Relaxed structures: P-31m Ta2N(10-10) on Fm-3m CaF2(110)

3 cells of Ta2N(10-10) on 4 of CaF2(110), with [1-210] along [001]; the film is strained by +3.9% and +2.8% in the plane and −2.9% along its normal. The learned potential PET-MAD placed the film on the substrate, for up to three pairs of terminations. DFT then relaxed up to 6 Å on each side of the interface, with the rest of the substrate held and the rest of the film rigid, and the same atoms of each slab alone.

The interface (40 Ca, 80 F, 27 N and 54 Ta atoms), relaxed in r2SCAN+rVV10:
201
Lattice="0 5.4269 0 -15.3495 0 0 0 0 44.8" pbc="T T F"
F -15.347 1.426 6.688
F -11.509 1.426 6.688
F -7.672 1.426 6.688
F -3.835 1.426 6.688
F -15.346 4 6.696
F -11.509 4 6.696
F -7.671 4 6.696
F -3.834 4 6.696
Ca -13.428 2.713 6.876
Ca -9.591 2.713 6.876
Ca -5.753 2.713 6.876
Ca -1.916 2.713 6.876
Ca -11.511 0 8.547
Ca -7.673 0 8.547
Ca -3.836 0 8.547
Ca 0.001 0 8.547
F -13.429 1.349 8.65
F -9.591 1.349 8.65
F -5.754 1.349 8.65
F -1.917 1.349 8.65
F -13.428 4.078 8.652
F -9.591 4.078 8.652
F -5.754 4.078 8.652
F -1.916 4.078 8.652
F -11.511 1.355 10.534
F -7.673 1.355 10.534
F -3.836 1.355 10.534
F 0.001 1.355 10.534
F -11.511 4.071 10.535
F -7.674 4.071 10.535
F -3.836 4.071 10.535
F 0.001 4.071 10.535
Ca -13.43 2.713 10.57
Ca -9.593 2.713 10.57
Ca -5.755 2.713 10.57
Ca -1.918 2.713 10.57
Ca -11.512 0 12.464
Ca -7.675 0 12.464
Ca -3.837 0 12.464
Ca 0 0 12.464
F -13.431 1.357 12.464
F -9.593 1.357 12.464
F -5.756 1.357 12.464
F -1.919 1.357 12.464
F -13.431 4.07 12.464
F -9.593 4.07 12.464
F -5.756 4.07 12.464
F -1.919 4.07 12.464
F -11.512 1.357 14.382
F -7.675 1.357 14.382
F -3.837 1.357 14.382
F 0 1.357 14.382
Ca -13.431 2.713 14.382
Ca -9.593 2.713 14.382
Ca -5.756 2.713 14.382
Ca -1.919 2.713 14.382
F -11.512 4.07 14.382
F -7.675 4.07 14.382
F -3.837 4.07 14.382
F 0 4.07 14.382
Ca -11.512 0 16.301
Ca -7.675 0 16.301
Ca -3.837 0 16.301
Ca 0 0 16.301
F -13.431 1.357 16.301
F -9.593 1.357 16.301
F -5.756 1.357 16.301
F -1.919 1.357 16.301
F -13.431 4.07 16.301
F -9.593 4.07 16.301
F -5.756 4.07 16.301
F -1.919 4.07 16.301
F -11.512 1.357 18.22
F -7.675 1.357 18.22
F -3.837 1.357 18.22
F 0 1.357 18.22
Ca -13.431 2.713 18.22
Ca -9.593 2.713 18.22
Ca -5.756 2.713 18.22
Ca -1.919 2.713 18.22
F -11.512 4.07 18.22
F -7.675 4.07 18.22
F -3.837 4.07 18.22
F 0 4.07 18.22
Ca -11.489 0.007 20.125
Ca -7.676 0.035 20.133
Ca -3.851 0.008 20.119
F -13.324 1.331 20.086
F -2.026 1.317 20.078
F -5.801 1.399 20.143
F -1.885 4.045 20.118
F -9.615 4.054 20.115
Ca -0.01 5.42 20.129
F -9.559 1.375 20.19
F -13.396 4.065 20.183
F -5.791 4.102 20.158
F -0.003 1.655 21.559
F -3.964 1.411 22.041
Ca -1.919 2.635 22.002
Ca -13.475 2.678 22.015
F -3.721 4.088 21.989
F -11.468 1.476 22.05
Ca -9.555 2.76 22.067
Ca -5.745 2.852 22.072
F -7.88 4.285 22.061
F -7.639 1.532 22.173
F -15.344 4.133 22.173
F -11.384 4.159 22.172
F -1.74 0.876 23.433
F -13.779 0.961 23.493
F -5.74 4.476 23.56
Ca -3.76 0.035 23.839
Ca -11.814 0.155 23.859
Ca -7.553 0.251 24.047
F -9.768 1.162 24.227
F -5.613 1.598 24.23
F -2.184 3.729 24.222
F -13.191 3.793 24.223
Ca -0.081 4.99 24.21
F -8.328 3.54 24.498
N -11.561 5.237 26.217
Ta -12.699 3.461 26.317
Ta -2.486 3.492 26.34
N -6.483 5.263 26.266
N -1.322 5.302 26.321
Ta -10.456 1.557 26.374
Ta -5.337 1.66 26.352
Ta -7.551 3.509 26.409
Ta -0.29 1.635 26.577
N -9.034 2.558 27.623
N -3.914 2.564 27.646
Ta -5.115 4.407 27.648
Ta -12.874 0.694 27.669
Ta -2.717 0.711 27.672
Ta -7.734 0.76 27.694
N -14.039 2.552 27.669
Ta -10.285 4.349 27.687
Ta -0.016 4.344 27.699
Ta -10.271 1.659 29.201
Ta -5.17 1.682 29.222
Ta -0.026 1.666 29.22
Ta -12.833 3.423 29.215
Ta -2.613 3.425 29.201
Ta -7.753 3.452 29.217
N -11.561 5.256 29.194
N -6.448 5.271 29.2
N -1.339 5.255 29.196
Ta -12.838 0.727 30.682
Ta -7.733 0.745 30.695
Ta -2.605 0.73 30.696
N -11.556 2.541 30.711
N -1.335 2.543 30.711
N -6.453 2.555 30.707
Ta -10.277 4.355 30.69
Ta -5.163 4.372 30.682
Ta -0.057 4.357 30.693
Ta -10.254 1.625 32.18
Ta -5.138 1.625 32.18
Ta -0.021 1.625 32.18
Ta -12.871 3.468 32.18
Ta -7.755 3.468 32.18
Ta -2.638 3.468 32.18
N -14.118 5.259 32.178
N -9.001 5.259 32.178
N -3.885 5.259 32.178
Ta -12.831 0.729 33.639
Ta -7.715 0.729 33.639
Ta -2.598 0.729 33.639
N -11.559 2.55 33.641
N -6.442 2.55 33.641
N -1.325 2.55 33.641
Ta -10.286 4.364 33.642
Ta -5.169 4.364 33.642
Ta -0.053 4.364 33.642
Ta -12.838 3.433 35.149
Ta -7.722 3.433 35.149
Ta -2.605 3.433 35.149
N -11.559 5.26 35.138
N -6.442 5.26 35.138
N -1.326 5.26 35.138
Ta -10.282 1.663 35.152
Ta -5.166 1.663 35.152
Ta -0.049 1.663 35.152
Ta -12.909 0.759 36.616
Ta -7.793 0.759 36.616
Ta -2.676 0.759 36.616
Ta -15.327 4.327 36.62
Ta -10.21 4.327 36.62
Ta -5.094 4.327 36.62
N -14.116 2.543 36.737
N -8.999 2.543 36.737
N -3.883 2.543 36.737
Ta -10.532 1.567 37.921
Ta -5.415 1.567 37.921
Ta -0.299 1.567 37.921
Ta -12.581 3.52 37.914
Ta -7.464 3.52 37.914
Ta -2.348 3.52 37.914
N -11.561 5.261 38.05
N -6.445 5.261 38.05
N -1.328 5.261 38.05

The strained slab of P-31m Ta2N(10-10) alone (27 N and 54 Ta atoms), relaxed in r2SCAN+rVV10:
81
Lattice="0 5.4269 0 -15.3495 0 0 0 0 25.6" pbc="T T F"
Ta -10.359 1.63 7.044
Ta -5.242 1.63 7.044
Ta -0.126 1.63 7.044
Ta -12.496 3.646 7.044
Ta -7.379 3.646 7.044
Ta -2.263 3.646 7.044
N -11.427 5.352 6.971
N -6.311 5.352 6.971
N -1.194 5.352 6.971
N -13.986 2.638 8.218
N -8.869 2.638 8.218
N -3.753 2.638 8.218
Ta -12.779 0.839 8.331
Ta -7.663 0.839 8.331
Ta -2.546 0.839 8.331
Ta -15.193 4.437 8.331
Ta -10.076 4.437 8.331
Ta -4.959 4.437 8.331
Ta -15.274 1.757 9.802
Ta -10.157 1.757 9.802
Ta -5.041 1.757 9.802
Ta -12.698 3.52 9.802
Ta -7.581 3.52 9.802
Ta -2.465 3.52 9.802
N -11.427 5.352 9.826
N -6.311 5.352 9.826
N -1.194 5.352 9.826
Ta -12.698 0.824 11.321
Ta -7.582 0.824 11.321
Ta -2.466 0.824 11.321
N -11.427 2.639 11.337
N -6.311 2.639 11.337
N -1.194 2.639 11.337
Ta -15.272 4.454 11.321
Ta -10.156 4.454 11.321
Ta -5.039 4.454 11.321
Ta -15.236 1.716 12.801
Ta -10.12 1.716 12.801
Ta -5.003 1.716 12.801
Ta -12.736 3.56 12.801
Ta -7.62 3.56 12.801
Ta -2.503 3.56 12.801
N -13.983 5.351 12.799
N -8.867 5.351 12.799
N -3.75 5.351 12.799
Ta -12.697 0.82 14.261
Ta -7.58 0.82 14.261
Ta -2.464 0.82 14.261
N -11.424 2.641 14.263
N -6.307 2.641 14.263
N -1.191 2.641 14.263
Ta -15.268 4.456 14.263
Ta -10.151 4.456 14.263
Ta -5.035 4.456 14.263
Ta -15.264 1.755 15.773
Ta -10.148 1.755 15.773
Ta -5.031 1.755 15.773
Ta -12.704 3.524 15.771
Ta -7.587 3.524 15.771
Ta -2.47 3.524 15.771
N -11.424 5.351 15.76
N -6.308 5.351 15.76
N -1.191 5.351 15.76
Ta -12.775 0.85 17.237
Ta -7.658 0.85 17.237
Ta -2.542 0.85 17.237
Ta -15.192 4.418 17.241
Ta -10.076 4.418 17.241
Ta -4.959 4.418 17.241
N -13.981 2.634 17.358
N -8.865 2.634 17.358
N -3.748 2.634 17.358
Ta -10.397 1.659 18.542
Ta -5.281 1.659 18.542
Ta -0.164 1.659 18.542
Ta -12.446 3.611 18.535
Ta -7.33 3.611 18.535
Ta -2.213 3.611 18.535
N -11.427 5.352 18.671
N -6.31 5.352 18.671
N -1.194 5.352 18.671
